Relaxed surfaces of Se17Ga18 (C2/m)

Miller indices refer to the conventional cell with roughly a = 19.4 Å, b = 11.2 Å, c = 15.8 Å, beta = 90.0°. A slab's termination, or an adsorbate's site, needn't be the most stable one. Unless it was free, the lattice is the bulk crystal's, which may come from another functional.

A (001) slab (36 Ga and 34 Se atoms), relaxed in r2SCAN+rVV10:
70
Lattice="11.132 0 0 -5.566 9.638 0 0 0 26.917" pbc="T T F"
Se 0 2.206 6.967
Se 0 8.635 6.955
Se 3.753 2.303 7.053
Se 7.379 2.303 7.053
Se -1.957 5.409 7.053
Se 1.957 5.409 7.053
Se -3.774 8.546 7.052
Se 3.774 8.546 7.052
Ga 1.848 1.138 8.156
Ga 5.566 1.122 8.168
Ga 9.284 1.138 8.156
Ga 0 4.339 8.159
Ga 3.994 4.515 8.211
Ga 7.138 4.515 8.211
Ga 5.566 7.225 8.213
Ga -1.842 7.571 8.165
Ga 1.842 7.571 8.165
Ga 1.853 1.136 10.586
Ga 5.566 1.109 10.597
Ga 9.279 1.136 10.586
Ga 0 4.344 10.588
Ga -1.833 7.578 10.593
Ga 1.833 7.578 10.593
Ga 3.782 4.389 10.658
Ga 7.35 4.389 10.658
Ga 5.566 7.482 10.662
Se 0 2.203 11.767
Se 3.711 2.206 11.759
Se 7.421 2.206 11.759
Se -1.857 5.424 11.755
Se 1.857 5.424 11.755
Se -3.707 8.632 11.763
Se 0 8.631 11.819
Se 3.707 8.632 11.763
Se 5.566 5.419 11.975
Se 0 4.35 14.941
Se 5.566 1.137 15.098
Se 1.859 1.137 15.154
Se 9.273 1.137 15.154
Se 3.709 4.344 15.162
Se 7.423 4.344 15.162
Se -1.855 7.563 15.158
Se 1.855 7.563 15.158
Se 5.566 7.565 15.15
Ga 3.733 2.191 16.324
Ga 7.399 2.191 16.324
Ga 0 2.286 16.255
Ga -1.784 5.38 16.259
Ga 1.784 5.38 16.259
Ga 5.566 5.424 16.329
Ga -3.713 8.633 16.331
Ga 3.713 8.633 16.331
Ga 0 8.659 16.32
Ga 0 2.543 18.704
Ga -1.572 5.254 18.706
Ga 1.572 5.254 18.706
Ga 0 8.646 18.749
Ga 3.724 2.197 18.752
Ga 7.408 2.197 18.752
Ga 5.566 5.43 18.758
Ga -3.718 8.63 18.761
Ga 3.718 8.63 18.761
Se 1.792 1.222 19.865
Se 9.34 1.222 19.865
Se 3.608 4.36 19.864
Se 7.523 4.36 19.864
Se -1.813 7.465 19.864
Se 1.813 7.465 19.864
Se 5.566 1.134 19.962
Se 5.566 7.562 19.95

A (001) slab with H added as an adsorbate (36 Ga, 1 H and 34 Se atoms, net moment 1 μB), relaxed in r2SCAN+rVV10 with the first 35 atoms held:
71
Lattice="-5.566 9.638 0 -5.566 -9.638 0 0 0 26.917" pbc="T T F"
Se -5.566 -7.432 5.717
Se -5.566 -1.003 5.705
Se -7.523 -4.23 5.803
Se -3.608 -4.23 5.803
Se -9.34 -1.092 5.802
Se -1.792 -1.092 5.802
Se -7.379 2.303 5.803
Se -3.753 2.303 5.803
Ga -5.566 -5.299 6.909
Ga -7.408 -2.067 6.915
Ga -3.724 -2.067 6.915
Ga -9.284 1.138 6.906
Ga -5.566 1.122 6.918
Ga -1.848 1.138 6.906
Ga -7.138 4.515 6.961
Ga -3.994 4.515 6.961
Ga -5.566 7.225 6.963
Ga -5.566 -5.294 9.338
Ga -7.399 -2.06 9.343
Ga -3.733 -2.06 9.343
Ga -9.279 1.136 9.336
Ga -5.566 1.109 9.347
Ga -1.853 1.136 9.336
Ga -7.35 4.389 9.408
Ga -3.782 4.389 9.408
Ga -5.566 7.482 9.412
Se -5.566 -7.435 10.517
Se -7.423 -4.214 10.505
Se -3.709 -4.214 10.505
Se -9.273 -1.007 10.513
Se -1.859 -1.007 10.513
Se -7.421 2.206 10.509
Se -3.711 2.206 10.509
Se -5.566 -1.007 10.569
Se -5.566 5.419 10.725
Se -5.607 -5.261 13.791
Se -7.427 -2.031 13.833
Se -3.745 4.333 13.84
Se -3.698 -2.087 13.92
Se -9.26 1.149 13.884
Se -5.54 1.127 13.878
Se -1.837 1.135 13.916
Se -7.425 4.333 13.893
Se -5.573 7.572 13.902
Ga -5.546 -7.363 15.015
Ga -3.759 -4.263 15.021
Ga -7.469 -4.184 15.003
Ga -9.27 -0.998 15.059
Ga -5.575 -1.011 15.061
Ga -1.852 -1.003 15.102
Ga -7.39 2.19 15.07
Ga -3.706 2.219 15.066
Ga -5.565 5.418 15.057
Ga -5.409 -7.311 17.449
Ga -3.74 -4.41 17.452
Ga -7.356 -4.249 17.45
Ga -9.263 -1.022 17.491
Ga -5.562 -1.047 17.49
Ga -1.846 -1.007 17.535
Ga -7.344 2.164 17.505
Ga -3.668 2.228 17.493
Ga -5.543 5.422 17.489
H -4.881 -5.683 17.975
Se -3.745 -2.214 18.637
Se -1.748 1.24 18.638
Se -7.416 -2.104 18.665
Se -9.233 1.14 18.672
Se -5.487 1.094 18.678
Se -7.401 4.313 18.669
Se -3.68 4.365 18.662
Se -5.554 7.558 18.686

A (001) slab with H added as an adsorbate (36 Ga, 1 H and 34 Se atoms, net moment 0.5 μB), relaxed in r2SCAN+rVV10 with the first 35 atoms held:
71
Lattice="-5.566 9.638 0 -5.566 -9.638 0 0 0 26.917" pbc="T T F"
Se -5.566 -7.432 5.717
Se -5.566 -1.003 5.705
Se -7.523 -4.23 5.803
Se -3.608 -4.23 5.803
Se -9.34 -1.092 5.802
Se -1.792 -1.092 5.802
Se -7.379 2.303 5.803
Se -3.753 2.303 5.803
Ga -5.566 -5.299 6.909
Ga -7.408 -2.067 6.915
Ga -3.724 -2.067 6.915
Ga -9.284 1.138 6.906
Ga -5.566 1.122 6.918
Ga -1.848 1.138 6.906
Ga -7.138 4.515 6.961
Ga -3.994 4.515 6.961
Ga -5.566 7.225 6.963
Ga -5.566 -5.294 9.338
Ga -7.399 -2.06 9.343
Ga -3.733 -2.06 9.343
Ga -9.279 1.136 9.336
Ga -5.566 1.109 9.347
Ga -1.853 1.136 9.336
Ga -7.35 4.389 9.408
Ga -3.782 4.389 9.408
Ga -5.566 7.482 9.412
Se -5.566 -7.435 10.517
Se -7.423 -4.214 10.505
Se -3.709 -4.214 10.505
Se -9.273 -1.007 10.513
Se -1.859 -1.007 10.513
Se -7.421 2.206 10.509
Se -3.711 2.206 10.509
Se -5.566 -1.007 10.569
Se -5.566 5.419 10.725
Se -5.574 -5.278 13.78
Se -3.694 -2.078 13.907
Se -7.421 -2.037 13.851
Se -9.257 1.143 13.874
Se -5.543 1.136 13.866
Se -1.839 1.136 13.896
Se -7.415 4.343 13.889
Se -3.732 4.342 13.858
Se -5.57 7.576 13.889
Ga -5.545 -7.386 15.025
Ga -7.415 -4.209 14.965
Ga -3.743 -4.248 15.03
Ga -9.276 -0.997 15.057
Ga -5.561 -0.997 15.054
Ga -1.847 -0.998 15.093
Ga -7.393 2.196 15.057
Ga -3.701 2.211 15.055
Ga -5.564 5.432 15.058
Ga -7.417 -4.193 17.41
Ga -5.455 -7.286 17.466
Ga -3.796 -4.361 17.466
Ga -9.28 -0.999 17.489
Ga -5.551 -1.015 17.483
Ga -1.846 -0.994 17.528
Ga -7.363 2.183 17.489
Ga -3.676 2.22 17.483
Ga -5.565 5.438 17.489
H -5.02 -5.612 17.966
Se -3.74 -2.173 18.642
Se -1.768 1.231 18.642
Se -7.432 4.334 18.649
Se -3.665 4.372 18.644
Se -7.407 -2.097 18.652
Se -5.508 1.121 18.679
Se -9.248 1.159 18.658
Se -5.556 7.568 18.693

A (001) slab with H added as an adsorbate (36 Ga, 1 H and 34 Se atoms), relaxed in r2SCAN+rVV10 with the first 35 atoms held:
71
Lattice="-5.566 9.638 0 -5.566 -9.638 0 0 0 26.917" pbc="T T F"
Se -5.566 -7.432 5.717
Se -5.566 -1.003 5.705
Se -7.523 -4.23 5.803
Se -3.608 -4.23 5.803
Se -9.34 -1.092 5.802
Se -1.792 -1.092 5.802
Se -7.379 2.303 5.803
Se -3.753 2.303 5.803
Ga -5.566 -5.299 6.909
Ga -7.408 -2.067 6.915
Ga -3.724 -2.067 6.915
Ga -9.284 1.138 6.906
Ga -5.566 1.122 6.918
Ga -1.848 1.138 6.906
Ga -7.138 4.515 6.961
Ga -3.994 4.515 6.961
Ga -5.566 7.225 6.963
Ga -5.566 -5.294 9.338
Ga -7.399 -2.06 9.343
Ga -3.733 -2.06 9.343
Ga -9.279 1.136 9.336
Ga -5.566 1.109 9.347
Ga -1.853 1.136 9.336
Ga -7.35 4.389 9.408
Ga -3.782 4.389 9.408
Ga -5.566 7.482 9.412
Se -5.566 -7.435 10.517
Se -7.423 -4.214 10.505
Se -3.709 -4.214 10.505
Se -9.273 -1.007 10.513
Se -1.859 -1.007 10.513
Se -7.421 2.206 10.509
Se -3.711 2.206 10.509
Se -5.566 -1.007 10.569
Se -5.566 5.419 10.725
Se -5.548 -5.305 13.734
Se -9.273 1.138 13.821
Se -5.593 1.194 13.847
Se -3.744 -2.049 13.864
Se -1.917 1.122 13.863
Se -7.412 4.391 13.913
Se -5.585 7.574 13.889
Se -7.439 -2.092 14.012
Se -3.664 4.382 13.959
Ga -5.59 -7.429 14.97
Ga -3.771 -4.216 15.024
Ga -5.561 -0.928 15.034
Ga -7.454 2.23 15.04
Ga -7.302 -4.277 15.146
Ga -9.327 -0.955 15.057
Ga -1.886 -1.009 15.058
Ga -3.741 2.217 15.081
Ga -5.545 5.441 15.095
Ga -5.772 -7.305 17.431
Ga -6.662 -4.914 17.45
Ga -4.042 -4.185 17.482
Ga -1.904 -1.032 17.491
Ga -9.469 -0.81 17.478
Ga -5.509 -0.815 17.455
Ga -7.506 2.305 17.468
Ga -3.755 2.259 17.518
Ga -5.492 5.443 17.525
Se -7.462 -2.059 18.374
Se -9.429 1.331 18.646
Se -3.497 4.401 18.597
Se -7.555 4.46 18.583
Se -3.803 -2.046 18.677
Se -1.926 1.108 18.663
Se -5.661 1.254 18.706
Se -5.596 7.593 18.71
H -7.393 -1.511 19.74
